Relaxed structures: R-3m Sb2Te3(0001) on P21/c Ba2Bi2O5(10-1)

4 cells of Sb2Te3(0001) on 1 of Ba2Bi2O5(10-1), with [10-10] along [010]; the film is strained by +1.7% and +0.7% in the plane and −1.3% along its normal. The learned potential PET-MAD placed the film on the substrate, for up to three pairs of terminations. DFT then relaxed up to 6 Å on each side of the interface, with the rest of the substrate held and the rest of the film rigid, and the same atoms of each slab alone.

The interface (16 Ba, 16 Bi, 40 O, 24 Sb and 36 Te atoms), relaxed in r2SCAN+rVV10:
132
Lattice="7.5427 0 0 0 8.6203 0 0 0 64" pbc="T T F"
Ba 0.66 6.762 7.132
O 1.459 0.677 7.249
Bi 2.479 2.457 7.361
O 2.978 6.426 7.65
O 0.318 3.999 7.751
O 4.264 1.748 8.225
Bi 4.588 5.367 8.286
Ba 6.76 1.452 8.484
O 5.864 7.023 8.467
Ba 3.182 8.35 9.447
O 1.994 2.577 9.495
Bi 0.833 4.322 9.795
O 0.628 8.157 9.956
O 3.927 5.553 10.285
O 6.839 3.179 10.597
Bi 6.623 7.065 10.771
Ba 4.309 2.9 11.025
O 5.502 0.195 11.051
Ba 0.582 1.342 12.13
O 1.77 4.078 12.09
Bi 2.849 5.858 12.362
O 3.107 1.109 12.514
O 0 7.272 12.849
O 4.436 4.816 13.184
Bi 4.694 0.066 13.335
O 5.773 1.847 13.607
Ba 6.961 4.582 13.567
O 2.001 5.739 14.63
Ba 3.19 3.003 14.67
Bi 0.923 7.52 14.902
O 0.665 2.77 15.054
O 3.771 0.313 15.389
O 6.878 6.477 15.723
Bi 6.62 1.727 15.875
O 5.541 3.508 16.147
Ba 4.353 6.244 16.107
Ba 0.582 4.665 17.21
O 1.77 7.401 17.17
Bi 2.849 0.561 17.442
O 3.107 4.432 17.593
O 0 1.975 17.928
O 4.436 8.138 18.263
Bi 4.694 3.389 18.415
Ba 6.961 7.905 18.647
O 5.773 5.169 18.687
O 2.001 0.442 19.709
Ba 3.19 6.326 19.75
Bi 0.923 2.222 19.982
O 0.665 6.093 20.133
O 3.771 3.636 20.468
O 6.878 1.179 20.803
Bi 6.62 5.05 20.955
Ba 4.358 0.926 21.232
O 5.581 6.836 21.184
O 1.737 2.086 22.268
Ba 0.552 8.013 22.292
Bi 2.841 3.844 22.528
O 3.075 7.703 22.716
O 0.092 5.39 23.081
O 4.397 2.774 23.348
Bi 4.641 6.602 23.498
O 5.745 8.378 23.773
Ba 6.948 2.577 23.872
Ba 2.988 0.866 24.839
O 2.082 3.857 24.83
O 0.499 0.52 25.039
Bi 0.837 5.53 25.056
O 4.167 6.951 25.561
O 6.776 4.491 25.733
Bi 6.252 8.433 25.911
O 5.238 1.61 26.072
Ba 4.405 4.23 26.171
Te 1.951 0.054 29.019
Te 5.744 2.226 29.037
Te 1.913 4.369 29.053
Te 5.7 6.484 29.089
Sb 3.237 2.197 30.692
Sb 3.2 6.516 30.7
Sb 7.013 0.056 30.804
Sb 6.903 4.327 30.771
Te 4.473 0.062 32.691
Te 0.711 2.197 32.704
Te 4.458 4.368 32.692
Te 0.697 6.547 32.725
Sb 1.96 0.058 34.671
Sb 5.731 2.213 34.671
Sb 1.96 4.368 34.671
Sb 5.731 6.523 34.671
Te 6.996 0.059 36.349
Te 3.225 2.214 36.349
Te 6.996 4.369 36.349
Te 3.225 6.524 36.349
Te 4.456 0.059 39.334
Te 0.685 2.214 39.334
Te 4.456 4.369 39.334
Te 0.685 6.524 39.334
Sb 1.946 0.059 41.01
Sb 5.717 2.214 41.01
Sb 1.946 4.369 41.01
Sb 5.717 6.524 41.01
Te 6.982 0.058 42.96
Te 3.211 2.213 42.96
Te 6.982 4.368 42.96
Te 3.211 6.524 42.96
Sb 4.474 0.058 44.912
Sb 0.703 2.213 44.912
Sb 4.474 4.368 44.912
Sb 0.703 6.523 44.912
Te 1.968 0.059 46.59
Te 5.739 2.214 46.59
Te 1.968 4.369 46.59
Te 5.739 6.524 46.59
Te 6.97 0.059 49.575
Te 3.199 2.214 49.575
Te 6.97 4.369 49.575
Te 3.199 6.524 49.575
Sb 4.46 0.059 51.251
Sb 0.689 2.214 51.251
Sb 4.46 4.369 51.251
Sb 0.689 6.524 51.251
Te 1.965 0.058 53.198
Te 5.737 2.213 53.198
Te 1.965 4.368 53.198
Te 5.737 6.523 53.198
Sb 7.003 0.057 55.152
Sb 3.232 2.212 55.152
Sb 7.003 4.367 55.152
Sb 3.232 6.522 55.152
Te 4.499 0.055 56.827
Te 0.728 2.211 56.827
Te 4.499 4.366 56.827
Te 0.728 6.521 56.827

The strained slab of R-3m Sb2Te3(0001) alone (24 Sb and 36 Te atoms), relaxed in r2SCAN+rVV10:
60
Lattice="7.5427 0 0 0 8.6203 0 0 0 40.96" pbc="T T F"
Te 1.93 0.073 6.615
Te 5.707 2.229 6.618
Te 1.934 4.384 6.617
Te 5.707 6.54 6.618
Sb 6.973 0.076 8.288
Sb 3.199 2.228 8.288
Sb 6.972 4.387 8.29
Sb 3.2 6.54 8.287
Te 4.468 0.077 10.242
Te 0.695 2.231 10.242
Te 4.467 4.387 10.242
Te 0.696 6.543 10.242
Sb 1.966 0.074 12.188
Sb 5.738 2.23 12.188
Sb 1.966 4.385 12.188
Sb 5.738 6.54 12.188
Te 7.003 0.075 13.867
Te 3.231 2.231 13.867
Te 7.003 4.386 13.867
Te 3.231 6.541 13.867
Te 4.463 0.075 16.852
Te 0.691 2.23 16.852
Te 4.463 4.385 16.852
Te 0.691 6.54 16.852
Sb 1.952 0.075 18.528
Sb 5.724 2.23 18.528
Sb 1.952 4.385 18.528
Sb 5.724 6.54 18.528
Te 6.989 0.075 20.478
Te 3.217 2.23 20.478
Te 6.989 4.385 20.478
Te 3.217 6.54 20.478
Sb 4.481 0.074 22.43
Sb 0.709 2.23 22.43
Sb 4.481 4.385 22.43
Sb 0.709 6.54 22.43
Te 1.974 0.075 24.108
Te 5.745 2.231 24.108
Te 1.974 4.386 24.108
Te 5.745 6.541 24.108
Te 6.977 0.075 27.093
Te 3.205 2.23 27.093
Te 6.977 4.385 27.093
Te 3.205 6.54 27.093
Sb 4.467 0.075 28.769
Sb 0.695 2.23 28.769
Sb 4.467 4.385 28.769
Sb 0.695 6.54 28.769
Te 1.972 0.074 30.715
Te 5.743 2.23 30.715
Te 1.972 4.385 30.715
Te 5.743 6.54 30.715
Sb 7.01 0.073 32.67
Sb 3.239 2.228 32.67
Sb 7.01 4.383 32.67
Sb 3.239 6.538 32.67
Te 4.506 0.072 34.345
Te 0.734 2.227 34.345
Te 4.506 4.382 34.345
Te 0.734 6.537 34.345
